Computed properties of FePd3Au (Cmcm)

This crystal was modelled from FePd3Cu (Cmcm; itself a constructed crystal) by replacing Cu by Au.

How was it computed?
Our DFT code relaxed the cell in r2SCAN, with our DFT code's soft PAW datasets, plane waves to 500 eV, Gaussian smearing of 0.1 eV. A copy was also relaxed with the hybrid HSE06 (our DFT code) and PBEsol (our DFT code).

Computing times, on virtual CPUs of a shared Intel Xeon server
Method | k-points | One run
r2SCAN (our DFT code) | 8×8×8 | 2.9 min on 6 CPUs
PBEsol (our DFT code) | 8×8×8 | 4 min on 2 CPUs
TM (VASP) | 8×8×8 | not given
r2SCAN+rVV10 (our DFT code) | 8×8×8 | 2.9 min on 4 CPUs
HSE06 (our DFT code) | 8×8×8 | 3.3 min on 16 CPUs
HISS (our DFT code) | 8×8×8 | 3.7 min on 16 CPUs
One run is the wall time to compute the 10-atom cell from scratch, at fixed geometry with those k-points, plus any analysis of its bands, orbitals and charges, which differs between methods.

HSE06 tends to make a metal's bands too wide and its moments too large, so a GGA is often nearer to measurement. Bulk FePd3Au was computed with parallel spins. At its relaxed geometry under PBEsol, the lower of two antiparallel starts ends within 15 meV per magnetic atom, so the true order is left open.

Where are the atoms?
The crystal is orthorhombic (Cmcm). Its primitive cell in JSON:
{"lattice_angstrom": [[0.0, 0.0, -3.9574], [-3.9883, 0.0, 0.0], [-1.9942, 9.5126, 0.0]], "species": ["Fe", "Fe", "Au", "Au", "Pd", "Pd", "Pd", "Pd", "Pd", "Pd"], "fractional": [[0.75, 0.8503, 0.2994], [0.25, 0.1497, 0.7006], [0.75, 0.6501, 0.6998], [0.25, 0.3499, 0.3002], [0.75, 0.4487, 0.1025], [0.25, 0.5513, 0.8975], [0.75, 0.2495, 0.5009], [0.25, 0.7505, 0.4991], [0.75, 0.0525, 0.895], [0.25, 0.9475, 0.105]]}

What is known of its stability?
At 0 K, PBEsol finds no imaginary vibration at the zone centre.

What does the calculation predict?
Property | r2SCAN | HSE06 | PBEsol
Formation energy (eV/atom) | −0.137 | −0.281 | −0.069
Spin moment per atom (μB) | 0.84 | 0.88 | 0.81
Volume per atom (Å³) | 15.01 | 15.15 | 14.59
Bulk modulus (GPa) | n/a | n/a | 193

It has no band gap in r2SCAN, and the states at the Fermi level are mainly Pd d and Fe d. It has none in HSE06 or HISS either.